Relaxed crystal structures

K4(S2)(CO3) (P-6m2), relaxed in r2SCAN:
{"group": "P-6m2", "cell": {"a": 5.44, "c": 8.801}, "sites": [["K", "1e", "2/3", "1/3", 0], ["K", "1d", "1/3", "2/3", 0.5], ["K", "2g", 0, 0, 0.2107], ["C", "1c", "1/3", "2/3", 0], ["O", "3j", 0.1965, 0.8035, 0], ["S", "2i", "2/3", "1/3", 0.3787]]}

K4(SeS)(CO3) (P3m1), relaxed in r2SCAN:
{"group": "P3m1", "cell": {"a": 5.468, "c": 9.034}, "sites": [["K", "1c", "2/3", "1/3", 0], ["K", "1b", "1/3", "2/3", 0.4767], ["K", "1a", 0, 0, 0.2017], ["K", "1a", 0, 0, 0.7913], ["C", "1b", "1/3", "2/3", -0.0031], ["O", "3d", 0.1972, 0.8028, -0.003], ["S", "1c", "2/3", "1/3", 0.3614], ["Se", "1c", "2/3", "1/3", 0.6134]]}

RbK3(SeS)(CO3) (P3m1), relaxed in r2SCAN:
{"group": "P3m1", "cell": {"a": 5.588, "c": 9.046}, "sites": [["Rb", "1c", "2/3", "1/3", 0], ["K", "1b", "1/3", "2/3", 0.4813], ["K", "1a", 0, 0, 0.2004], ["K", "1a", 0, 0, 0.7975], ["C", "1b", "1/3", "2/3", -0.0004], ["O", "3d", 0.2, 0.8, -0.0003], ["S", "1c", "2/3", "1/3", 0.3656], ["Se", "1c", "2/3", "1/3", 0.617]]}

K3Na(SeS)(CO3) (P3m1), relaxed in r2SCAN:
{"group": "P3m1", "cell": {"a": 5.281, "c": 9.171}, "sites": [["Na", "1c", "2/3", "1/3", 0.03], ["K", "1b", "1/3", "2/3", 0.4961], ["K", "1a", 0, 0, 0.23], ["K", "1a", 0, 0, 0.8113], ["C", "1b", "1/3", "2/3", 0.0213], ["O", "3d", 0.1926, 0.8074, 0.0214], ["S", "1c", "2/3", "1/3", 0.3818], ["Se", "1c", "2/3", "1/3", 0.6305]]}

K3Na(SeS)(CO3) (P3), relaxed in r2SCAN:
{"group": "P3", "cell": {"a": 5.316, "c": 9.092}, "sites": [["Na", "1c", "2/3", "1/3", 0.039], ["K", "1b", "1/3", "2/3", 0.5021], ["K", "1a", 0, 0, 0.2292], ["K", "1a", 0, 0, 0.8199], ["C", "1b", "1/3", "2/3", 0.0248], ["O", "3d", 0.1242, 0.7233, 0.0249], ["S", "1c", "2/3", "1/3", 0.3851], ["Se", "1c", "2/3", "1/3", 0.6361]]}

K3Na(SeS)(CO3) (P3), relaxed in HSEsol:
{"group": "P3", "cell": {"a": 5.271, "c": 9.106}, "sites": [["Na", "1c", "2/3", "1/3", 0.039], ["K", "1b", "1/3", "2/3", 0.5042], ["K", "1a", 0, 0, 0.2285], ["K", "1a", 0, 0, 0.822], ["C", "1b", "1/3", "2/3", 0.0256], ["O", "3d", 0.1236, 0.7228, 0.0257], ["S", "1c", "2/3", "1/3", 0.3882], ["Se", "1c", "2/3", "1/3", 0.636]]}

K4(S2)(CO3) (Amm2), relaxed in r2SCAN:
{"group": "Amm2", "cell": {"a": 6.857, "b": 6.186, "c": 9.757}, "sites": [["K", "2a", 0, 0, 0.6667], ["K", "2b", 0.5, 0, 0.4008], ["K", "4c", 0.236, 0, -0.0077], ["C", "2a", 0, 0, 0.3344], ["O", "2a", 0, 0, 0.2031], ["O", "4d", 0, 0.1812, 0.4021], ["S", "4e", 0.5, 0.17, 0.6884]]}

K3CS3Cl (R-3c), relaxed in r2SCAN:
{"group": "R-3c", "cell": {"a": 8.981, "c": 18.96}, "sites": [["K", "18e", 0.419, 0, 0.25], ["Cl", "6b", 0, 0, 0], ["C", "6a", 0, 0, 0.25], ["S", "18e", 0.8084, 0, 0.25]]}

K3Na(SeS)(CO3) (P1), relaxed in r2SCAN:
{"group": "P1", "cell": {"a": 5.292, "b": 9.169, "c": 9.106, "alpha": 91.57, "beta": 89.41, "gamma": 90.13}, "sites": [["K", "1a", 0.98, 0.982, 0.592], ["K", "1a", 0.4939, 0.5163, 0.5991], ["K", "1a", 0.9532, 0.9646, 0.976], ["K", "1a", 0.4956, 0.4976, 0.0181], ["K", "1a", 0.9858, 0.317, 0.2711], ["K", "1a", 0.4893, 0.829, 0.2739], ["Na", "1a", 0.9834, 0.6176, 0.8249], ["Na", "1a", 0.4846, 0.1904, 0.8052], ["C", "1a", 0.0036, 0.3209, 0.801], ["C", "1a", 0.4657, 0.8257, 0.7929], ["O", "1a", 0.206, 0.4007, 0.8031], ["O", "1a", 0.7852, 0.3835, 0.7997], ["O", "1a", 0.0222, 0.1819, 0.801], ["O", "1a", 0.5687, 0.9515, 0.7771], ["O", "1a", 0.2264, 0.8078, 0.773], ["O", "1a", 0.6018, 0.7155, 0.8288], ["S", "1a", 0.99, 0.6543, 0.159], ["S", "1a", 0.4821, 0.1528, 0.154], ["Se", "1a", 0.9964, 0.6571, 0.4088], ["Se", "1a", 0.4836, 0.1629, 0.4056]]}

K4(CN)2S (Pbam), relaxed in r2SCAN:
{"group": "Pbam", "cell": {"a": 8.326, "b": 12.507, "c": 4.707}, "sites": [["S", "2a", 0, 0, 0], ["K", "4h", 0.2315, 0.0349, 0.5], ["K", "4g", 0.3859, 0.2705, 0], ["C", "4h", 0.1414, 0.2867, 0.5], ["N", "4h", 0.034, 0.3471, 0.5]]}

K3Na(SeS)(CO3) (P1), relaxed in r2SCAN:
{"group": "P1", "cell": {"a": 5.9, "b": 5.551, "c": 7.605, "alpha": 92.88, "beta": 82.22, "gamma": 122.65}, "sites": [["K", "1a", 0.667, 0.333, 0], ["K", "1a", 0.9926, 0.9826, 0.2356], ["K", "1a", 1.0191, 0.9839, 0.7633], ["Na", "1a", 0.4138, 0.8012, 0.3884], ["C", "1a", 0.3259, 0.6587, 0.016], ["O", "1a", 0.2133, 0.3915, -0.014], ["O", "1a", 0.5637, 0.8007, 0.0719], ["O", "1a", 0.2058, 0.7905, -0.0051], ["S", "1a", 0.4984, 0.3548, 0.4407], ["Se", "1a", 0.8565, 0.3721, 0.5347]]}

K3Na(SeS)(CO3) (P31m), relaxed in r2SCAN:
{"group": "P31m", "cell": {"a": 9.143, "c": 9.099}, "sites": [["K", "1a", 0, 0, 0], ["K", "2b", "1/3", "2/3", 0.0174], ["K", "3c", 0.287, 0, 0.2983], ["K", "3c", 0.2954, 0, 0.6848], ["Na", "3c", 0.6144, 0, 0.4763], ["C", "1a", 0, 0, 0.4953], ["C", "2b", "1/3", "2/3", 0.4867], ["O", "3c", 0.859, 0, 0.4951], ["O", "6d", 0.2026, 0.5174, 0.4865], ["Se", "3c", 0.6616, 0, 0.8762], ["S", "3c", 0.6683, 0, 0.1268]]}
